Relaxed surfaces of Ni9Pd2B10 (C2/m)

Miller indices refer to the conventional cell with roughly a = 9.4 Å, b = 2.9 Å, c = 26.3 Å, beta = 91.0°. A slab's termination, or an adsorbate's site, needn't be the most stable one. Unless it was free, the lattice is the bulk crystal's, which may come from another functional.

A (001) slab (20 B, 18 Ni and 4 Pd atoms), relaxed in r2SCAN:
42
Lattice="2.9218 0 0 -1.4609 4.7033 0 0 0 39.2476" pbc="T T F"
Pd 1.456 3.808 7.241
Pd 1.46 1.321 8.196
B 0 0.075 9.026
B 1.46 3.076 9.436
Ni -0.001 1.727 10.345
Ni -0.001 4.266 10.52
B 1.46 2.924 11.281
B 1.46 1.217 11.836
Ni 1.46 4.54 12.623
Ni -0.001 2.432 12.82
B 1.46 1.054 13.611
B -0.001 4.054 14.138
Ni 1.46 2.673 14.918
Ni -0.001 0.568 15.125
B 0 3.891 15.912
B 0 2.188 16.432
Ni 1.461 0.807 17.225
Ni 1.461 3.405 17.428
B 0 2.026 18.208
B 0 0.32 18.735
Ni 0 3.644 19.529
Ni 1.461 1.538 19.719
B 0 0.158 20.513
B 1.461 3.156 21.04
Ni 0 1.777 21.819
Ni 0 4.375 22.022
B 1.461 2.994 22.816
B 1.461 1.291 23.336
Ni 1.461 4.614 24.123
Ni 0.001 2.509 24.329
B 1.461 1.128 25.11
B 0.001 4.128 25.636
Ni 1.462 2.75 26.427
Ni 0.001 0.642 26.625
B 0.001 3.966 27.412
B 0.001 2.258 27.966
Ni 1.462 0.917 28.727
Ni 1.462 3.455 28.902
B 0.001 2.106 29.811
B 0 0.404 30.221
Pd 0.001 3.861 31.052
Pd 0.005 1.375 32.006

A (001) slab with H added as an adsorbate (60 B, 1 H, 54 Ni and 12 Pd atoms), relaxed in r2SCAN with the first 63 atoms held:
127
Lattice="-4.3827 4.7033 0 -4.3827 -4.7033 0 0 0 39.2476" pbc="T T F"
Pd -5.848 -0.896 5.991
Pd -2.927 -0.896 5.991
Pd -4.387 3.808 5.991
Pd -7.305 1.321 6.946
Pd -4.383 1.321 6.946
Pd -1.462 1.321 6.946
B -4.383 -4.629 7.776
B -5.844 0.075 7.776
B -2.922 0.075 7.776
B -5.845 -1.627 8.186
B -2.923 -1.627 8.186
B -4.384 3.076 8.186
Ni -4.383 -2.977 9.095
Ni -5.844 1.727 9.095
Ni -2.922 1.727 9.095
Ni -7.305 -0.438 9.27
Ni -4.384 -0.438 9.27
Ni -1.462 -0.438 9.27
B -5.844 -1.779 10.031
B -2.923 -1.779 10.031
B -4.383 2.924 10.031
B -7.305 1.217 10.586
B -4.384 1.217 10.586
B -1.462 1.217 10.586
Ni -5.844 -0.163 11.373
Ni -2.922 -0.163 11.373
Ni -4.383 4.54 11.373
Ni -4.384 -2.271 11.57
Ni -5.845 2.432 11.57
Ni -2.923 2.432 11.57
B -7.305 1.054 12.361
B -4.383 1.054 12.361
B -1.462 1.054 12.361
B -7.305 -0.65 12.888
B -4.383 -0.65 12.888
B -1.461 -0.65 12.888
Ni -5.844 -2.03 13.668
Ni -2.922 -2.03 13.668
Ni -4.383 2.673 13.668
Ni -4.383 -4.135 13.875
Ni -5.844 0.568 13.875
Ni -2.922 0.568 13.875
B -7.305 -0.813 14.662
B -4.383 -0.813 14.662
B -1.461 -0.813 14.662
B -4.383 -2.516 15.182
B -5.844 2.188 15.182
B -2.922 2.188 15.182
Ni -7.305 0.807 15.975
Ni -4.383 0.807 15.975
Ni -1.461 0.807 15.975
Ni -5.844 -1.299 16.178
Ni -2.922 -1.299 16.178
Ni -4.383 3.405 16.178
B -4.383 -2.678 16.958
B -5.844 2.026 16.958
B -2.922 2.026 16.958
B -4.383 -4.383 17.485
B -5.844 0.32 17.485
B -2.922 0.32 17.485
Ni -7.305 -1.059 18.279
Ni -4.383 -1.059 18.279
Ni -1.461 -1.059 18.279
Ni -7.305 1.541 18.47
Ni -4.383 1.54 18.471
Ni -1.461 1.541 18.47
B -4.383 -4.54 19.263
B -5.845 0.164 19.262
B -2.922 0.164 19.262
B -5.845 -1.543 19.785
B -2.922 -1.543 19.785
B -4.383 3.16 19.787
Ni -4.384 -2.919 20.566
Ni -5.845 1.784 20.567
Ni -2.922 1.784 20.567
Ni -7.305 -0.321 20.773
Ni -4.384 -0.321 20.771
Ni -1.462 -0.321 20.773
B -5.844 -1.699 21.563
B -2.924 -1.699 21.563
B -4.384 3.003 21.562
B -7.306 1.299 22.081
B -4.384 1.299 22.083
B -1.463 1.299 22.081
Ni -5.844 -0.077 22.867
Ni -2.925 -0.077 22.867
Ni -4.384 4.624 22.869
Ni -4.384 -2.185 23.077
Ni -5.846 2.52 23.074
Ni -2.923 2.52 23.074
B -7.305 1.14 23.856
B -4.385 1.142 23.862
B -1.464 1.14 23.856
B -7.303 -0.564 24.381
B -4.385 -0.56 24.385
B -1.466 -0.564 24.381
Ni -5.841 -1.938 25.169
Ni -2.929 -1.938 25.169
Ni -4.385 2.764 25.167
Ni -4.385 -4.046 25.358
Ni -5.849 0.656 25.384
Ni -2.921 0.656 25.384
B -7.304 -0.723 26.158
B -4.385 -0.717 26.162
B -1.466 -0.723 26.158
B -4.386 -2.432 26.715
B -5.857 2.278 26.705
B -2.915 2.278 26.705
Ni -7.335 0.928 27.468
Ni -4.386 0.927 27.493
Ni -1.437 0.928 27.468
Ni -4.386 3.472 27.638
Ni -5.828 -1.221 27.661
Ni -2.944 -1.221 27.661
B -5.869 2.113 28.508
B -2.903 2.113 28.508
B -4.386 -2.577 28.59
B -4.386 -4.313 28.963
B -5.867 0.464 29.012
B -2.906 0.464 29.013
Pd -7.306 -0.874 29.798
Pd -1.467 -0.874 29.798
Pd -4.387 -0.802 29.841
Pd -4.387 -3.322 30.735
Pd -5.9 1.338 30.865
Pd -2.877 1.338 30.866
H -4.388 0.455 31.33

A (001) slab with H added as an adsorbate (60 B, 1 H, 54 Ni and 12 Pd atoms), relaxed in r2SCAN with the first 63 atoms held:
127
Lattice="-4.3827 4.7033 0 -4.3827 -4.7033 0 0 0 39.2476" pbc="T T F"
Pd -5.848 -0.896 5.991
Pd -2.927 -0.896 5.991
Pd -4.387 3.808 5.991
Pd -7.305 1.321 6.946
Pd -4.383 1.321 6.946
Pd -1.462 1.321 6.946
B -4.383 -4.629 7.776
B -5.844 0.075 7.776
B -2.922 0.075 7.776
B -5.845 -1.627 8.186
B -2.923 -1.627 8.186
B -4.384 3.076 8.186
Ni -4.383 -2.977 9.095
Ni -5.844 1.727 9.095
Ni -2.922 1.727 9.095
Ni -7.305 -0.438 9.27
Ni -4.384 -0.438 9.27
Ni -1.462 -0.438 9.27
B -5.844 -1.779 10.031
B -2.923 -1.779 10.031
B -4.383 2.924 10.031
B -7.305 1.217 10.586
B -4.384 1.217 10.586
B -1.462 1.217 10.586
Ni -5.844 -0.163 11.373
Ni -2.922 -0.163 11.373
Ni -4.383 4.54 11.373
Ni -4.384 -2.271 11.57
Ni -5.845 2.432 11.57
Ni -2.923 2.432 11.57
B -7.305 1.054 12.361
B -4.383 1.054 12.361
B -1.462 1.054 12.361
B -7.305 -0.65 12.888
B -4.383 -0.65 12.888
B -1.461 -0.65 12.888
Ni -5.844 -2.03 13.668
Ni -2.922 -2.03 13.668
Ni -4.383 2.673 13.668
Ni -4.383 -4.135 13.875
Ni -5.844 0.568 13.875
Ni -2.922 0.568 13.875
B -7.305 -0.813 14.662
B -4.383 -0.813 14.662
B -1.461 -0.813 14.662
B -4.383 -2.516 15.182
B -5.844 2.188 15.182
B -2.922 2.188 15.182
Ni -7.305 0.807 15.975
Ni -4.383 0.807 15.975
Ni -1.461 0.807 15.975
Ni -5.844 -1.299 16.178
Ni -2.922 -1.299 16.178
Ni -4.383 3.405 16.178
B -4.383 -2.678 16.958
B -5.844 2.026 16.958
B -2.922 2.026 16.958
B -4.383 -4.383 17.485
B -5.844 0.32 17.485
B -2.922 0.32 17.485
Ni -7.305 -1.059 18.279
Ni -4.383 -1.059 18.279
Ni -1.461 -1.059 18.279
Ni -7.305 1.54 18.47
Ni -4.383 1.54 18.47
Ni -1.461 1.54 18.47
B -4.383 -4.541 19.261
B -5.843 0.162 19.261
B -2.922 0.163 19.262
B -5.844 -1.545 19.786
B -2.922 -1.544 19.786
B -4.383 3.159 19.786
Ni -4.383 -2.921 20.566
Ni -5.843 1.782 20.566
Ni -2.922 1.782 20.567
Ni -7.304 -0.323 20.77
Ni -4.383 -0.323 20.769
Ni -1.461 -0.323 20.769
B -5.843 -1.702 21.562
B -2.922 -1.703 21.562
B -4.383 3.001 21.562
B -7.304 1.297 22.083
B -4.383 1.296 22.08
B -1.46 1.296 22.08
Ni -5.843 -0.082 22.865
Ni -2.922 -0.083 22.866
Ni -4.383 4.622 22.865
Ni -4.383 -2.186 23.074
Ni -5.843 2.517 23.074
Ni -2.922 2.517 23.075
B -7.304 1.136 23.858
B -4.383 1.137 23.855
B -1.46 1.137 23.855
B -7.304 -0.564 24.384
B -4.384 -0.568 24.377
B -1.459 -0.568 24.377
Ni -5.849 -1.941 25.165
Ni -2.922 -1.948 25.17
Ni -4.377 2.763 25.165
Ni -4.388 -4.054 25.381
Ni -5.838 0.65 25.381
Ni -2.922 0.654 25.359
B -7.304 -0.721 26.168
B -4.383 -0.73 26.151
B -1.46 -0.73 26.151
B -4.392 -2.438 26.696
B -5.833 2.265 26.696
B -2.921 2.274 26.716
Ni -7.304 0.919 27.486
Ni -4.346 0.921 27.473
Ni -1.497 0.921 27.473
Ni -2.921 -1.248 27.629
Ni -5.844 -1.236 27.663
Ni -4.382 3.467 27.663
B -4.407 -2.61 28.508
B -5.818 2.093 28.507
B -2.921 2.13 28.585
B -4.416 -4.253 29.019
B -2.921 0.378 28.96
B -5.81 0.45 29.019
Pd -4.379 -0.887 29.811
Pd -1.464 -0.887 29.811
Pd -7.304 -0.795 29.809
Pd -2.921 1.39 30.723
Pd -4.481 -3.358 30.88
Pd -5.744 1.346 30.88
H -2.921 -2.629 31.091

A (001) slab with S added as an adsorbate (60 B, 54 Ni, 12 Pd and 1 S atoms), relaxed in r2SCAN with the first 63 atoms held:
127
Lattice="-4.3827 4.7033 0 -4.3827 -4.7033 0 0 0 39.2476" pbc="T T F"
Pd -5.848 -0.896 5.991
Pd -2.927 -0.896 5.991
Pd -4.387 3.808 5.991
Pd -7.305 1.321 6.946
Pd -4.383 1.321 6.946
Pd -1.462 1.321 6.946
B -4.383 -4.629 7.776
B -5.844 0.075 7.776
B -2.922 0.075 7.776
B -5.845 -1.627 8.186
B -2.923 -1.627 8.186
B -4.384 3.076 8.186
Ni -4.383 -2.977 9.095
Ni -5.844 1.727 9.095
Ni -2.922 1.727 9.095
Ni -7.305 -0.438 9.27
Ni -4.384 -0.438 9.27
Ni -1.462 -0.438 9.27
B -5.844 -1.779 10.031
B -2.923 -1.779 10.031
B -4.383 2.924 10.031
B -7.305 1.217 10.586
B -4.384 1.217 10.586
B -1.462 1.217 10.586
Ni -5.844 -0.163 11.373
Ni -2.922 -0.163 11.373
Ni -4.383 4.54 11.373
Ni -4.384 -2.271 11.57
Ni -5.845 2.432 11.57
Ni -2.923 2.432 11.57
B -7.305 1.054 12.361
B -4.383 1.054 12.361
B -1.462 1.054 12.361
B -7.305 -0.65 12.888
B -4.383 -0.65 12.888
B -1.461 -0.65 12.888
Ni -5.844 -2.03 13.668
Ni -2.922 -2.03 13.668
Ni -4.383 2.673 13.668
Ni -4.383 -4.135 13.875
Ni -5.844 0.568 13.875
Ni -2.922 0.568 13.875
B -7.305 -0.813 14.662
B -4.383 -0.813 14.662
B -1.461 -0.813 14.662
B -4.383 -2.516 15.182
B -5.844 2.188 15.182
B -2.922 2.188 15.182
Ni -7.305 0.807 15.975
Ni -4.383 0.807 15.975
Ni -1.461 0.807 15.975
Ni -5.844 -1.299 16.178
Ni -2.922 -1.299 16.178
Ni -4.383 3.405 16.178
B -4.383 -2.678 16.958
B -5.844 2.026 16.958
B -2.922 2.026 16.958
B -4.383 -4.383 17.485
B -5.844 0.32 17.485
B -2.922 0.32 17.485
Ni -7.305 -1.059 18.279
Ni -4.383 -1.059 18.279
Ni -1.461 -1.059 18.279
Ni -7.305 1.541 18.469
Ni -4.383 1.54 18.469
Ni -1.46 1.541 18.469
B -4.383 -4.54 19.263
B -5.844 0.163 19.262
B -2.922 0.163 19.262
B -5.844 -1.544 19.786
B -2.922 -1.544 19.786
B -4.383 3.16 19.787
Ni -4.383 -2.921 20.568
Ni -5.844 1.783 20.564
Ni -2.922 1.783 20.564
Ni -7.304 -0.322 20.772
Ni -4.383 -0.323 20.773
Ni -1.461 -0.322 20.772
B -5.844 -1.702 21.562
B -2.921 -1.702 21.562
B -4.383 3.002 21.563
B -7.303 1.297 22.08
B -4.383 1.299 22.081
B -1.462 1.297 22.08
Ni -5.844 -0.081 22.869
Ni -2.922 -0.081 22.869
Ni -4.383 4.621 22.87
Ni -4.383 -2.186 23.074
Ni -5.845 2.517 23.076
Ni -2.92 2.517 23.076
B -7.303 1.139 23.855
B -4.383 1.135 23.854
B -1.463 1.139 23.855
B -7.301 -0.567 24.379
B -4.383 -0.566 24.387
B -1.464 -0.567 24.379
Ni -5.841 -1.942 25.173
Ni -2.925 -1.942 25.172
Ni -4.383 2.756 25.171
Ni -4.383 -4.048 25.353
Ni -5.847 0.653 25.372
Ni -2.919 0.653 25.372
B -7.308 -0.729 26.152
B -4.383 -0.72 26.167
B -1.458 -0.729 26.152
B -4.383 -2.427 26.724
B -5.851 2.263 26.699
B -2.915 2.263 26.699
Ni -7.328 0.923 27.455
Ni -4.383 0.921 27.465
Ni -1.438 0.923 27.455
Ni -4.383 3.451 27.633
Ni -5.851 -1.237 27.667
Ni -2.915 -1.237 27.667
B -5.867 2.091 28.532
B -2.899 2.091 28.533
B -4.383 -2.586 28.582
B -4.383 -4.289 28.933
B -5.831 0.435 28.996
B -2.935 0.434 28.995
Pd -7.291 -0.86 29.805
Pd -4.383 -0.851 29.827
Pd -1.475 -0.861 29.804
Pd -4.383 -3.389 30.758
Pd -5.919 1.344 30.855
Pd -2.848 1.344 30.853
S -4.383 3.045 31.633

A (001) slab with S added as an adsorbate (60 B, 54 Ni, 12 Pd and 1 S atoms), relaxed in r2SCAN with the first 63 atoms held:
127
Lattice="-4.3827 4.7033 0 -4.3827 -4.7033 0 0 0 39.2476" pbc="T T F"
Pd -5.848 -0.896 5.991
Pd -2.927 -0.896 5.991
Pd -4.387 3.808 5.991
Pd -7.305 1.321 6.946
Pd -4.383 1.321 6.946
Pd -1.462 1.321 6.946
B -4.383 -4.629 7.776
B -5.844 0.075 7.776
B -2.922 0.075 7.776
B -5.845 -1.627 8.186
B -2.923 -1.627 8.186
B -4.384 3.076 8.186
Ni -4.383 -2.977 9.095
Ni -5.844 1.727 9.095
Ni -2.922 1.727 9.095
Ni -7.305 -0.438 9.27
Ni -4.384 -0.438 9.27
Ni -1.462 -0.438 9.27
B -5.844 -1.779 10.031
B -2.923 -1.779 10.031
B -4.383 2.924 10.031
B -7.305 1.217 10.586
B -4.384 1.217 10.586
B -1.462 1.217 10.586
Ni -5.844 -0.163 11.373
Ni -2.922 -0.163 11.373
Ni -4.383 4.54 11.373
Ni -4.384 -2.271 11.57
Ni -5.845 2.432 11.57
Ni -2.923 2.432 11.57
B -7.305 1.054 12.361
B -4.383 1.054 12.361
B -1.462 1.054 12.361
B -7.305 -0.65 12.888
B -4.383 -0.65 12.888
B -1.461 -0.65 12.888
Ni -5.844 -2.03 13.668
Ni -2.922 -2.03 13.668
Ni -4.383 2.673 13.668
Ni -4.383 -4.135 13.875
Ni -5.844 0.568 13.875
Ni -2.922 0.568 13.875
B -7.305 -0.813 14.662
B -4.383 -0.813 14.662
B -1.461 -0.813 14.662
B -4.383 -2.516 15.182
B -5.844 2.188 15.182
B -2.922 2.188 15.182
Ni -7.305 0.807 15.975
Ni -4.383 0.807 15.975
Ni -1.461 0.807 15.975
Ni -5.844 -1.299 16.178
Ni -2.922 -1.299 16.178
Ni -4.383 3.405 16.178
B -4.383 -2.678 16.958
B -5.844 2.026 16.958
B -2.922 2.026 16.958
B -4.383 -4.383 17.485
B -5.844 0.32 17.485
B -2.922 0.32 17.485
Ni -7.305 -1.059 18.279
Ni -4.383 -1.059 18.279
Ni -1.461 -1.059 18.279
Ni -7.305 1.54 18.469
Ni -4.383 1.54 18.469
Ni -1.461 1.54 18.47
B -4.382 -4.54 19.263
B -5.844 0.163 19.263
B -2.922 0.164 19.263
B -5.844 -1.544 19.786
B -2.922 -1.544 19.786
B -4.383 3.16 19.786
Ni -4.382 -2.921 20.567
Ni -5.844 1.783 20.564
Ni -2.923 1.783 20.567
Ni -7.305 -0.323 20.774
Ni -4.382 -0.323 20.774
Ni -1.461 -0.322 20.773
B -5.844 -1.701 21.561
B -2.921 -1.7 21.564
B -4.384 3.003 21.564
B -7.304 1.298 22.08
B -4.384 1.298 22.08
B -1.461 1.298 22.08
Ni -5.844 -0.081 22.87
Ni -2.921 -0.079 22.87
Ni -4.384 4.624 22.87
Ni -4.383 -2.186 23.074
Ni -5.844 2.517 23.079
Ni -2.922 2.518 23.074
B -7.306 1.139 23.855
B -4.382 1.139 23.855
B -1.461 1.141 23.86
B -7.305 -0.569 24.383
B -4.383 -0.569 24.383
B -1.461 -0.561 24.382
Ni -5.844 -1.943 25.172
Ni -2.92 -1.939 25.173
Ni -4.385 2.764 25.173
Ni -4.377 -4.049 25.377
Ni -5.844 0.652 25.356
Ni -2.929 0.655 25.377
B -7.305 -0.725 26.163
B -4.383 -0.725 26.163
B -1.461 -0.718 26.154
B -4.37 -2.424 26.721
B -5.844 2.264 26.704
B -2.935 2.28 26.722
Ni -7.271 0.924 27.454
Ni -4.417 0.925 27.454
Ni -1.461 0.935 27.463
Ni -5.844 -1.227 27.661
Ni -2.886 -1.223 27.657
Ni -4.419 3.48 27.657
B -4.346 -2.584 28.527
B -2.959 2.119 28.528
B -5.844 2.109 28.594
B -4.378 -4.235 28.979
B -5.844 0.391 28.982
B -2.928 0.468 28.978
Pd -7.327 -0.84 29.803
Pd -4.361 -0.84 29.803
Pd -1.462 -0.828 29.85
Pd -4.439 -3.363 30.819
Pd -2.866 1.34 30.819
Pd -5.843 1.381 30.756
S -1.461 0.006 32.145
